Relaxed structures from a DFT study of these cases:
- a Ga dangling bond (backed by three N) with Si in place of the Ga near the interface of SiO2 on the polar faces of GaN
- a Ga dangling bond (backed by three N) near the interface of SiO2 on the polar faces of GaN

They can include metastable forms and reference structures, such as a clean host or a free molecule. Learned potentials proposed many of the starting structures, and made any amorphous part.

A periodic cell (Ga78H5N75O73Si34), relaxed in r2SCAN:
265
Lattice="11.4786 0 0 -0.4415 11.4701 0 0.483 -0.349 25.1699" pbc="T T T"
N 2.298 8.858 0.431
N 8.455 7.21 0.505
N 4.589 11.123 0.6
N 9.375 4.191 0.697
N 6.245 4.889 0.742
N 3.217 5.741 0.713
N 0.112 6.489 0.712
N 5.407 8.019 0.683
N 1.883 0.47 0.842
N 1.004 3.476 0.844
N 10.704 9.572 0.822
N 7.716 10.363 0.84
N 10.308 1.196 0.904
N 7.192 1.933 0.895
N 4.105 2.731 0.963
Ga 4.068 9.356 1.214
Ga 3.713 0.891 1.347
Ga 8.009 5.441 1.266
Ga 1.875 7.071 1.261
Ga 10.248 7.744 1.25
Ga 7.194 8.556 1.322
Ga 1.023 10.098 1.313
Ga 6.753 0.121 1.384
Ga 8.972 2.44 1.436
Ga 2.757 4.003 1.433
Ga 11.117 4.747 1.358
Ga 4.993 6.21 1.368
Ga 0.558 1.711 1.498
Ga 5.875 3.194 1.524
Ga 9.449 10.897 1.493
N 1.892 7.052 3.244
N 10.244 7.782 3.239
N 4.087 9.324 3.215
N 6.746 0.126 3.344
N 3.672 0.896 3.328
N 11.139 4.728 3.316
N 8.054 5.501 3.256
N 4.982 6.262 3.309
N 7.185 8.542 3.276
N 1.014 10.077 3.275
N 0.577 1.684 3.418
N 8.946 2.444 3.389
N 5.862 3.197 3.437
N 2.759 3.982 3.365
N 9.411 10.851 3.416
Ga 3.211 5.775 3.941
Ga 0.112 6.527 3.897
Ga 8.501 7.266 3.936
Ga 5.409 8.055 3.919
Ga 2.343 8.823 3.922
Ga 10.736 9.545 3.944
Ga 1.906 0.383 3.963
Ga 10.282 1.175 4.025
Ga 7.185 1.905 4.01
Ga 4.077 2.685 4
Ga 0.993 3.481 3.996
Ga 9.369 4.246 3.965
Ga 6.31 5.003 3.98
Ga 7.629 10.32 3.971
Ga 4.538 11.085 3.957
N 1.891 0.383 5.917
N 7.169 1.916 5.947
N 0.991 3.465 5.928
N 9.367 4.247 5.917
N 6.3 5.004 5.928
N 3.226 5.762 5.886
N 0.119 6.522 5.869
N 8.502 7.278 5.902
N 5.422 8.051 5.892
N 2.347 8.833 5.883
N 10.742 9.556 5.899
N 7.63 10.324 5.928
N 4.541 11.092 5.922
N 10.281 1.164 5.971
N 4.072 2.695 5.951
Ga 8.934 2.453 6.541
Ga 11.144 4.734 6.535
Ga 1.901 7.039 6.482
Ga 10.269 7.789 6.539
Ga 9.41 10.819 6.546
Ga 6.75 0.129 6.571
Ga 3.647 0.894 6.556
Ga 0.59 1.673 6.566
Ga 5.853 3.218 6.556
Ga 2.745 3.996 6.554
Ga 8.048 5.511 6.595
Ga 4.978 6.274 6.569
Ga 7.184 8.546 6.572
Ga 4.109 9.312 6.567
Ga 1.011 10.081 6.569
N 1.925 7.043 8.402
N 6.758 0.134 8.531
N 3.641 0.901 8.51
N 0.604 1.664 8.524
N 8.917 2.452 8.47
N 5.84 3.226 8.505
N 2.714 4.011 8.498
N 11.141 4.715 8.484
N 4.98 6.271 8.537
N 10.269 7.788 8.499
N 7.199 8.551 8.54
N 4.125 9.31 8.544
N 1.014 10.086 8.548
N 9.431 10.806 8.497
N 8.028 5.507 8.562
Ga 10.265 1.169 9.017
Ga 0.174 6.519 9.007
Ga 7.159 1.946 9.136
Ga 4.045 2.729 9.067
Ga 9.371 4.219 9.133
Ga 2.33 8.78 9.125
Ga 4.538 11.124 9.13
Ga 1.905 0.389 9.227
Ga 0.975 3.453 9.189
Ga 6.255 4.984 9.24
Ga 3.197 5.783 9.166
Ga 8.518 7.28 9.207
Ga 5.459 8.024 9.207
Ga 10.745 9.539 9.207
Ga 7.67 10.337 9.171
N 10.229 1.183 10.894
N 0.341 6.543 10.89
N 3.973 2.776 10.953
N 7.117 1.955 11.087
N 9.368 4.216 11.072
N 3.133 5.854 11.108
N 2.348 8.687 11.086
N 7.736 10.364 11.119
N 4.513 11.131 11.118
N 0.903 3.419 11.22
N 8.542 7.269 11.183
N 5.486 8.048 11.23
N 10.791 9.485 11.248
N 1.929 0.382 11.277
N 6.192 4.966 11.256
Ga 4.103 9.312 11.483
Ga 11.131 4.845 11.616
Ga 6.787 0.152 11.705
Ga 3.736 1.05 11.743
Ga 0.433 1.553 11.714
Ga 8.921 2.419 11.667
Ga 5.711 3.122 11.733
Ga 10.396 7.593 11.705
Ga 9.534 10.905 11.679
Ga 2.702 4.022 11.802
Ga 8.011 5.455 11.765
Si 1.881 6.992 11.853
Ga 7.282 8.611 11.889
Ga 1.097 9.998 11.913
Ga 4.885 6.283 11.968
O 10.628 6.047 13.043
O 10.969 0.334 13.185
O 4.876 2.033 13.205
H 2.786 3.966 13.321
O 6.652 -0.162 13.448
O 8.939 1.993 13.431
O 8.179 5.299 13.555
O 7.41 8.933 13.683
O 1.498 9.83 13.657
O 4.82 6.352 13.792
Si 9.601 5.578 14.235
Si 9.828 0.931 14.252
Si 7.083 10.355 14.403
O 8.513 11.115 14.739
Si 4.961 2.417 14.809
O 6.059 3.633 14.858
O 10.148 4.248 14.945
O 3.155 8.068 14.867
Si 2.4 9.495 14.934
O 3.573 10.63 14.966
Si 3.922 6.666 15.102
O 3.512 2.905 15.335
O 2.813 5.478 15.309
O 9.625 6.829 15.262
O 10.578 1.681 15.471
O 5.443 1.198 15.745
O 0.983 3.494 15.671
O 6.124 10.242 15.719
Si 10.894 3.208 15.928
Si 2.493 4.018 15.925
O 7.368 5.85 16.016
Si 4.756 11.077 15.983
Si 6.776 4.321 16.145
O 1.547 9.556 16.294
Si 8.521 6.95 16.425
O 4.774 6.793 16.521
O 8.197 8.53 16.643
O 7.905 3.304 16.689
O 10.512 9.876 16.851
O 5.619 4.45 17.28
O 10.35 3.366 17.463
O 2.617 4.112 17.511
Si 0.507 9.588 17.502
Si 9.031 9.654 17.48
O 4.247 10.799 17.491
O 8.123 10.981 17.672
Si 5.266 5.942 17.835
O 9.117 6.473 17.852
Si 8.818 3.213 18.035
O 0.526 8.162 18.294
O 0.93 10.787 18.527
O 6.6 6.44 18.665
O 8.576 1.828 18.813
Si 2.75 4.867 18.914
O 4.063 5.824 18.903
Si 4.889 -0.182 19.022
Si 8.02 0.323 18.983
Si 8.132 5.98 19.047
O 9.378 9.195 19.003
O 6.431 0.274 19.143
O 8.349 4.37 19.079
O 1.46 5.799 19.206
O 3.999 1.153 19.277
Si 0.993 7.3 19.59
O 2.92 3.658 19.953
O 4.041 10.041 20.005
Si 1.208 -0.139 20.053
O 2.267 8.052 20.239
O 1.648 1.405 20.268
Si 3.132 2.098 20.281
O 8.163 11.089 20.33
O 8.596 6.631 20.442
Si 9.439 10.105 20.352
O 10.709 11.094 20.474
O 11.23 7.138 20.643
Si 2.88 9.378 20.938
O 1.7 10.478 21.055
Si 9.768 7.367 21.288
O 9.479 8.953 21.471
O 3.96 2.188 21.663
O 5.348 0.033 22.328
O 3.25 8.93 22.464
Si 4.833 1.473 22.8
O 9.658 6.751 22.81
O 5.733 8.958 23.402
O 4.919 4.466 23.503
O 11.061 4.591 23.536
O 1.124 7.647 23.5
O 6.05 2.234 23.567
O 9.777 2.228 23.613
O 8.363 4.414 23.627
O 2.326 5.04 23.556
O 6.973 6.561 23.648
O 1.119 1.19 23.723
O 7.789 -0.247 23.797
O 4.276 6.908 23.795
O 8.323 8.635 23.825
Si 2.291 8.701 23.772
Ga 5.601 10.698 23.776
O 9.913 10.651 23.82
O 3.699 1.034 23.945
Ga 0.761 5.899 23.92
Si 8.529 7.048 23.933
O 1.641 10.2 23.867
Si 9.79 3.767 24.041
Ga 6.604 4.001 23.962
Ga 10.854 0.893 24.099
Si 3.776 5.38 24.086
Si 5.735 7.558 24.082
Si 8.446 10.169 24.238
Si 2.31 0.279 24.251
H 7.646 1.552 25.039
H 1.496 3.073 24.991
H 11.13 9.345 24.975
H 4.668 2.406 25.118

A periodic cell (Ga78H5N75O73Si34, charge +1, net moment 1 μB), relaxed in r2SCAN:
265
Lattice="11.4786 0 0 -0.4415 11.4701 0 0.483 -0.349 25.1699" pbc="T T T"
N 2.301 8.86 0.44
N 8.458 7.213 0.512
N 4.594 11.126 0.606
N 9.38 4.195 0.71
N 3.219 5.747 0.727
N 0.116 6.493 0.725
N 5.409 8.022 0.692
N 6.247 4.894 0.752
N 10.709 9.575 0.832
N 7.721 10.365 0.846
N 1.887 0.474 0.85
N 10.313 1.2 0.911
N 7.196 1.938 0.901
N 1.008 3.482 0.858
N 4.108 2.738 0.971
Ga 4.071 9.361 1.213
Ga 3.718 0.896 1.343
Ga 8.012 5.445 1.267
Ga 1.878 7.076 1.266
Ga 10.251 7.747 1.253
Ga 7.198 8.559 1.321
Ga 1.029 10.102 1.315
Ga 6.758 0.125 1.38
Ga 8.976 2.443 1.438
Ga 2.761 4.01 1.442
Ga 11.12 4.752 1.365
Ga 4.996 6.214 1.373
Ga 0.563 1.715 1.499
Ga 5.879 3.198 1.525
Ga 9.453 10.901 1.494
N 4.09 9.329 3.223
N 6.753 0.132 3.346
N 3.677 0.903 3.331
N 11.145 4.736 3.331
N 8.059 5.507 3.265
N 4.984 6.266 3.321
N 1.896 7.057 3.262
N 10.25 7.786 3.253
N 7.191 8.547 3.28
N 1.02 10.082 3.286
N 0.582 1.69 3.426
N 8.951 2.449 3.396
N 5.868 3.201 3.444
N 2.765 3.989 3.382
N 9.417 10.857 3.423
Ga 3.216 5.782 3.948
Ga 0.117 6.534 3.903
Ga 8.504 7.272 3.936
Ga 5.415 8.062 3.913
Ga 2.348 8.829 3.925
Ga 10.741 9.552 3.943
Ga 1.913 0.39 3.959
Ga 10.287 1.181 4.023
Ga 7.19 1.909 4.009
Ga 4.084 2.687 3.998
Ga 0.997 3.484 3.997
Ga 9.373 4.251 3.965
Ga 6.316 5.007 3.978
Ga 7.634 10.326 3.968
Ga 4.544 11.093 3.951
N 1.897 0.392 5.922
N 0.996 3.47 5.94
N 9.374 4.253 5.927
N 6.308 5.01 5.934
N 3.23 5.771 5.913
N 0.127 6.529 5.898
N 8.506 7.285 5.911
N 5.431 8.059 5.891
N 2.35 8.837 5.903
N 10.747 9.564 5.907
N 7.635 10.331 5.929
N 4.548 11.101 5.919
N 10.287 1.171 5.978
N 7.175 1.924 5.951
N 4.08 2.698 5.958
Ga 8.938 2.457 6.539
Ga 2.753 3.99 6.541
Ga 11.147 4.734 6.53
Ga 1.906 7.049 6.489
Ga 10.266 7.803 6.532
Ga 9.411 10.828 6.542
Ga 6.755 0.136 6.569
Ga 3.657 0.896 6.558
Ga 0.594 1.676 6.565
Ga 5.861 3.223 6.554
Ga 8.055 5.517 6.593
Ga 4.997 6.287 6.559
Ga 7.187 8.558 6.572
Ga 4.125 9.324 6.554
Ga 1.013 10.096 6.561
N 6.765 0.141 8.527
N 3.649 0.9 8.514
N 0.609 1.675 8.533
N 8.925 2.458 8.473
N 5.846 3.236 8.509
N 2.72 4.002 8.503
N 11.148 4.721 8.504
N 5.001 6.287 8.542
N 1.928 7.053 8.464
N 10.267 7.801 8.511
N 7.195 8.562 8.541
N 4.141 9.322 8.524
N 9.44 10.814 8.499
N 8.037 5.514 8.568
N 1.016 10.105 8.556
Ga 10.269 1.175 9.02
Ga 0.134 6.521 8.955
Ga 7.163 1.948 9.133
Ga 4.062 2.716 9.067
Ga 9.368 4.218 9.135
Ga 3.251 5.749 9.072
Ga 2.374 8.857 9.076
Ga 1.915 0.409 9.232
Ga 0.979 3.451 9.195
Ga 6.27 4.988 9.241
Ga 8.502 7.293 9.202
Ga 5.452 8.059 9.25
Ga 10.747 9.557 9.209
Ga 7.673 10.348 9.164
Ga 4.551 11.118 9.16
N 10.238 1.19 10.899
N 0.344 6.559 10.915
N 3.971 2.792 10.955
N 7.128 1.974 11.085
N 9.379 4.226 11.078
N 3.142 5.872 11.115
N 2.339 8.691 11.078
N 7.744 10.373 11.112
N 4.53 11.145 11.098
N 0.909 3.428 11.237
Si 1.944 7.057 11.163
N 8.551 7.269 11.18
N 5.502 8.057 11.22
N 1.939 0.386 11.296
N 6.194 4.972 11.262
N 10.792 9.489 11.255
Ga 6.785 0.163 11.69
Ga 3.774 1.04 11.738
Ga 0.431 1.543 11.736
Ga 8.923 2.419 11.675
Ga 5.718 3.126 11.742
Ga 11.119 4.818 11.652
Ga 10.357 7.633 11.724
Ga 9.523 10.914 11.688
Ga 2.705 3.985 11.816
Ga 8.015 5.46 11.762
Ga 7.277 8.623 11.877
Ga 4.188 9.368 11.94
Ga 1.084 10.027 11.934
Ga 4.96 6.337 11.986
O 10.692 6.084 13.054
O 10.966 0.332 13.192
O 4.875 2.037 13.193
H 2.798 4.103 13.326
O 6.664 -0.148 13.436
O 8.946 1.997 13.434
O 8.231 5.315 13.541
O 7.419 8.935 13.669
O 1.381 9.668 13.664
O 4.785 6.316 13.792
Si 9.64 5.591 14.243
Si 9.816 0.926 14.264
Si 7.069 10.351 14.397
O 8.499 11.111 14.741
Si 4.96 2.401 14.804
O 3.056 7.979 14.82
O 6.063 3.612 14.852
O 10.197 4.251 14.92
Si 2.349 9.432 14.929
O 3.511 10.576 14.963
Si 3.898 6.63 15.114
O 3.505 2.888 15.31
O 2.789 5.44 15.304
O 9.643 6.832 15.273
O 10.563 1.674 15.482
O 5.407 1.157 15.716
O 0.987 3.451 15.689
O 6.081 10.211 15.687
Si 10.893 3.197 15.938
Si 2.492 3.981 15.942
O 7.367 5.845 15.988
Si 4.71 11.038 15.968
Si 6.775 4.317 16.137
O 1.524 9.504 16.3
Si 8.514 6.945 16.423
O 4.746 6.785 16.521
O 8.182 8.522 16.629
O 7.906 3.304 16.677
O 10.497 9.863 16.849
O 5.611 4.45 17.262
O 10.338 3.374 17.462
O 2.638 4.084 17.52
Si 0.485 9.568 17.511
Si 9.013 9.646 17.475
O 4.217 10.777 17.482
O 8.102 10.97 17.657
Si 5.254 5.934 17.839
O 9.105 6.461 17.846
Si 8.806 3.207 18.035
O 0.501 8.147 18.309
O 0.92 10.774 18.521
O 6.592 6.436 18.653
O 8.562 1.816 18.798
Si 2.743 4.849 18.924
O 4.057 5.806 18.908
Si 4.868 -0.193 19.013
Si 8.001 0.311 18.971
Si 8.122 5.973 19.047
O 9.352 9.181 18.996
O 6.411 0.263 19.121
O 8.33 4.362 19.076
O 1.45 5.784 19.192
O 3.985 1.147 19.268
Si 0.983 7.281 19.596
O 2.898 3.644 19.966
O 4.02 10.036 20.001
Si 1.192 -0.157 20.051
O 2.265 8.026 20.236
O 1.642 1.383 20.277
Si 3.122 2.082 20.285
Si 9.419 10.094 20.344
O 8.141 11.078 20.318
O 8.588 6.622 20.44
O 10.688 11.086 20.457
O 11.226 7.117 20.652
Si 2.865 9.36 20.934
O 1.67 10.444 21.052
Si 9.76 7.357 21.288
O 9.47 8.945 21.466
O 3.958 2.178 21.662
O 5.35 0.033 22.33
O 3.245 8.921 22.46
Si 4.836 1.473 22.801
O 9.652 6.746 22.812
O 5.731 8.96 23.411
O 4.917 4.465 23.518
O 11.064 4.593 23.549
O 1.118 7.651 23.514
O 6.053 2.236 23.569
O 9.775 2.229 23.628
O 8.366 4.42 23.643
O 2.325 5.04 23.572
O 1.123 1.195 23.734
O 6.972 6.561 23.658
O 7.794 -0.245 23.806
O 4.275 6.91 23.807
O 8.323 8.634 23.833
Si 2.292 8.702 23.773
Ga 5.607 10.701 23.774
O 9.92 10.651 23.829
Ga 0.762 5.902 23.927
Si 8.528 7.047 23.936
O 1.65 10.203 23.874
O 3.705 1.037 23.954
Ga 6.605 4.003 23.964
Ga 10.858 0.894 24.101
Si 9.793 3.77 24.051
Si 3.775 5.382 24.096
Si 5.735 7.559 24.088
Si 8.451 10.169 24.241
Si 2.316 0.283 24.256
H 7.652 1.559 25.044
H 1.502 3.083 25.003
H 11.135 9.346 24.984
H 4.668 2.417 25.125

A periodic cell (Ga78H5N75O73Si34, charge +2), relaxed in HSE06:
265
Lattice="11.4786 0 0 -0.4415 11.4701 0 0.483 -0.349 25.1699" pbc="T T T"
N 8.462 7.221 0.52
N 2.308 8.864 0.461
N 4.597 11.131 0.627
N 9.385 4.202 0.726
N 3.224 5.751 0.744
N 0.123 6.498 0.744
N 5.412 8.026 0.713
N 6.248 4.898 0.768
N 10.714 9.58 0.849
N 1.893 0.475 0.869
N 10.314 1.206 0.927
N 7.199 1.943 0.919
N 1.012 3.487 0.875
N 7.724 10.366 0.868
N 4.111 2.74 0.987
Ga 4.075 9.366 1.222
Ga 8.014 5.451 1.265
Ga 1.884 7.082 1.274
Ga 10.255 7.752 1.257
Ga 7.202 8.561 1.326
Ga 1.034 10.104 1.322
Ga 6.762 0.129 1.388
Ga 3.722 0.9 1.352
Ga 8.979 2.449 1.444
Ga 2.765 4.014 1.449
Ga 11.125 4.758 1.373
Ga 5 6.218 1.381
Ga 0.565 1.719 1.503
Ga 5.881 3.202 1.533
Ga 9.457 10.907 1.499
N 4.091 9.334 3.242
N 3.679 0.908 3.347
N 11.148 4.742 3.344
N 8.061 5.513 3.272
N 4.986 6.271 3.336
N 1.899 7.064 3.279
N 10.252 7.791 3.265
N 7.193 8.551 3.292
N 1.023 10.086 3.301
N 6.754 0.137 3.36
N 0.583 1.695 3.435
N 8.953 2.456 3.408
N 2.767 3.996 3.394
N 9.419 10.862 3.433
N 5.869 3.206 3.454
Ga 0.119 6.54 3.902
Ga 8.507 7.276 3.935
Ga 5.418 8.067 3.913
Ga 2.35 8.834 3.931
Ga 10.741 9.557 3.941
Ga 1.913 0.396 3.957
Ga 10.288 1.187 4.021
Ga 7.192 1.915 4.008
Ga 4.086 2.694 3.998
Ga 0.998 3.489 3.996
Ga 9.374 4.257 3.963
Ga 6.32 5.011 3.974
Ga 3.217 5.787 3.95
Ga 7.636 10.331 3.965
Ga 4.546 11.099 3.953
N 1.895 0.4 5.928
N 0.995 3.476 5.945
N 9.375 4.259 5.932
N 6.31 5.013 5.936
N 3.228 5.778 5.926
N 0.128 6.536 5.912
N 8.507 7.29 5.916
N 5.431 8.064 5.905
N 2.35 8.842 5.928
N 10.744 9.57 5.913
N 7.635 10.336 5.936
N 4.547 11.107 5.934
N 10.286 1.177 5.983
N 7.175 1.929 5.956
N 4.08 2.705 5.963
Ga 3.653 0.906 6.546
Ga 8.938 2.464 6.531
Ga 5.861 3.227 6.546
Ga 2.751 3.993 6.534
Ga 11.146 4.739 6.524
Ga 5 6.286 6.544
Ga 1.903 7.051 6.487
Ga 10.265 7.809 6.527
Ga 4.128 9.331 6.546
Ga 1.004 10.108 6.549
Ga 9.41 10.836 6.535
Ga 6.758 0.144 6.559
Ga 0.592 1.684 6.557
Ga 8.057 5.521 6.585
Ga 7.193 8.563 6.561
N 6.764 0.149 8.53
N 3.641 0.91 8.515
N 0.606 1.684 8.532
N 8.921 2.465 8.471
N 5.843 3.238 8.508
N 2.717 4.008 8.502
N 11.146 4.729 8.505
N 5.005 6.282 8.537
N 1.926 7.058 8.494
N 10.266 7.809 8.514
N 7.2 8.566 8.542
N 9.434 10.82 8.5
N 8.037 5.519 8.566
N 4.142 9.33 8.556
N 1.005 10.119 8.558
Ga 10.266 1.183 9.006
Ga 0.122 6.524 8.952
Ga 2.35 8.868 9.017
Ga 7.165 1.956 9.124
Ga 4.059 2.727 9.058
Ga 9.367 4.224 9.124
Ga 3.257 5.745 9.06
Ga 4.552 11.155 9.118
Ga 1.907 0.423 9.225
Ga 0.976 3.46 9.186
Ga 6.277 4.984 9.23
Ga 8.507 7.294 9.195
Ga 5.473 8.036 9.197
Ga 10.736 9.564 9.201
Ga 7.671 10.354 9.159
N 10.231 1.199 10.885
N 3.967 2.795 10.949
N 0.347 6.588 10.916
N 7.112 1.969 11.08
N 9.376 4.232 11.068
N 3.147 5.882 11.103
Si 1.95 7.056 11.124
N 2.357 8.707 11.09
N 7.735 10.378 11.11
N 4.501 11.147 11.107
N 0.901 3.442 11.233
N 8.537 7.278 11.175
N 5.484 8.055 11.23
N 1.931 0.402 11.296
N 6.193 4.975 11.253
N 10.783 9.493 11.255
Ga 4.149 9.345 11.485
Ga 11.112 4.829 11.65
Ga 6.792 0.169 11.705
Ga 0.418 1.563 11.722
Ga 8.917 2.426 11.656
Ga 5.712 3.129 11.735
Ga 10.345 7.637 11.728
Ga 9.516 10.93 11.674
Ga 3.746 1.067 11.757
Ga 2.696 3.988 11.805
Ga 8.017 5.463 11.757
Ga 7.287 8.635 11.886
Ga 1.036 10.069 11.949
Ga 4.951 6.302 11.992
O 10.67 6.098 13.037
O 10.969 0.342 13.167
O 4.857 2.031 13.185
H 2.815 4.127 13.315
O 8.931 1.975 13.404
O 6.169 11.252 13.422
O 8.23 5.313 13.53
O 1.458 9.684 13.635
O 7.399 8.916 13.673
O 4.784 6.312 13.785
Si 9.813 0.924 14.241
Si 9.633 5.586 14.24
Si 7.062 10.335 14.396
O 8.494 11.102 14.682
Si 4.942 2.395 14.804
O 3.067 7.964 14.768
O 6.05 3.597 14.851
O 10.206 4.24 14.884
Si 2.367 9.415 14.935
O 3.554 10.526 14.948
Si 3.893 6.613 15.108
O 3.488 2.886 15.297
O 2.781 5.429 15.28
O 9.637 6.813 15.277
O 10.555 1.672 15.453
O 5.383 1.143 15.699
O 0.978 3.442 15.678
O 6.103 10.221 15.703
Si 10.885 3.192 15.922
Si 2.477 3.978 15.937
O 7.362 5.831 15.979
Si 4.719 11.027 15.976
Si 6.764 4.307 16.137
O 1.527 9.478 16.286
Si 8.507 6.924 16.428
O 4.731 6.772 16.513
O 8.19 8.502 16.635
O 7.892 3.296 16.674
O 10.508 9.821 16.837
O 5.596 4.444 17.249
O 10.322 3.364 17.437
O 2.619 4.099 17.508
Si 0.492 9.537 17.509
Si 9.03 9.621 17.478
O 4.214 10.77 17.48
O 8.132 10.953 17.649
Si 5.246 5.923 17.835
O 9.094 6.433 17.845
Si 8.796 3.194 18.027
O 0.525 8.118 18.301
O 0.918 10.749 18.508
O 6.586 6.415 18.644
O 8.556 1.8 18.778
Si 2.741 4.837 18.926
O 4.05 5.798 18.9
Si 4.882 -0.221 19.018
Si 8.017 0.29 18.959
Si 8.113 5.951 19.047
O 9.375 9.17 18.995
O 6.429 0.216 19.103
O 8.323 4.342 19.073
O 1.45 5.761 19.218
O 4.015 1.122 19.286
Si 0.984 7.262 19.604
O 2.92 3.617 19.941
Si 1.203 -0.175 20.037
O 4.031 10.006 19.998
O 2.262 8.008 20.245
O 1.656 1.363 20.252
Si 3.135 2.061 20.282
Si 9.432 10.084 20.34
O 8.162 11.072 20.306
O 8.583 6.606 20.434
O 10.705 11.066 20.457
O 11.215 7.113 20.647
Si 2.87 9.341 20.932
O 1.685 10.432 21.034
Si 9.75 7.349 21.282
O 9.459 8.934 21.459
O 3.944 2.17 21.672
O 5.358 0.049 22.35
O 3.243 8.914 22.462
Si 4.83 1.483 22.813
O 9.633 6.751 22.809
O 5.724 8.969 23.442
O 4.932 4.502 23.524
O 1.131 7.653 23.544
O 9.787 2.243 23.648
O 6.033 2.256 23.585
O 11.061 4.612 23.572
O 2.336 5.043 23.595
O 8.369 4.431 23.673
O 6.969 6.572 23.676
O 7.796 -0.238 23.844
O 1.127 1.189 23.766
O 4.268 6.929 23.838
Si 2.306 8.701 23.784
Ga 5.612 10.711 23.786
Ga 0.775 5.905 23.94
Si 8.525 7.055 23.942
O 8.319 8.642 23.85
O 1.674 10.204 23.892
O 9.917 10.655 23.862
O 3.709 1.04 23.972
Ga 6.607 4.013 23.97
Ga 10.859 0.899 24.11
Si 9.798 3.782 24.067
Si 3.783 5.396 24.111
Si 5.735 7.567 24.108
Si 2.324 0.283 24.274
Si 8.451 10.172 24.265
H 1.508 3.087 25.022
H 11.14 9.353 25.003
H 7.655 1.56 25.064
H 4.673 2.411 25.141
